Relaxed crystal structures

Hf36Cl (P-3m1), no spin, relaxed in r2SCAN:
{"group": "P-3m1", "cell": {"a": 9.645, "c": 10.212}, "sites": [["Cl", "1a", 0, 0, 0], ["Hf", "6i", 0.1189, 0.8811, 0.1404], ["Hf", "6i", 0.4429, 0.5571, 0.1288], ["Hf", "6i", 0.7768, 0.2232, 0.1251], ["Hf", "6i", 0.1128, 0.8872, 0.6272], ["Hf", "6i", 0.4451, 0.5549, 0.6278], ["Hf", "6i", 0.7753, 0.2247, 0.6202]]}

Hf36P (P-3m1), no spin, relaxed in r2SCAN:
{"group": "P-3m1", "cell": {"a": 9.645, "c": 10.244}, "sites": [["P", "1a", 0, 0, 0], ["Hf", "6i", 0.1183, 0.8817, 0.1434], ["Hf", "6i", 0.4433, 0.5567, 0.1281], ["Hf", "6i", 0.7769, 0.2231, 0.1261], ["Hf", "6i", 0.1132, 0.8868, 0.6259], ["Hf", "6i", 0.4451, 0.5549, 0.6274], ["Hf", "6i", 0.7749, 0.2251, 0.6199]]}

Hf3Sn (I4/mmm), relaxed in BEEF-vdW:
{"group": "I4/mmm", "cell": {"a": 4.325, "c": 9.434}, "sites": [["Hf", "2a", 0, 0, 0], ["Hf", "4d", 0, 0.5, 0.25], ["Sn", "2b", 0, 0, 0.5]]}
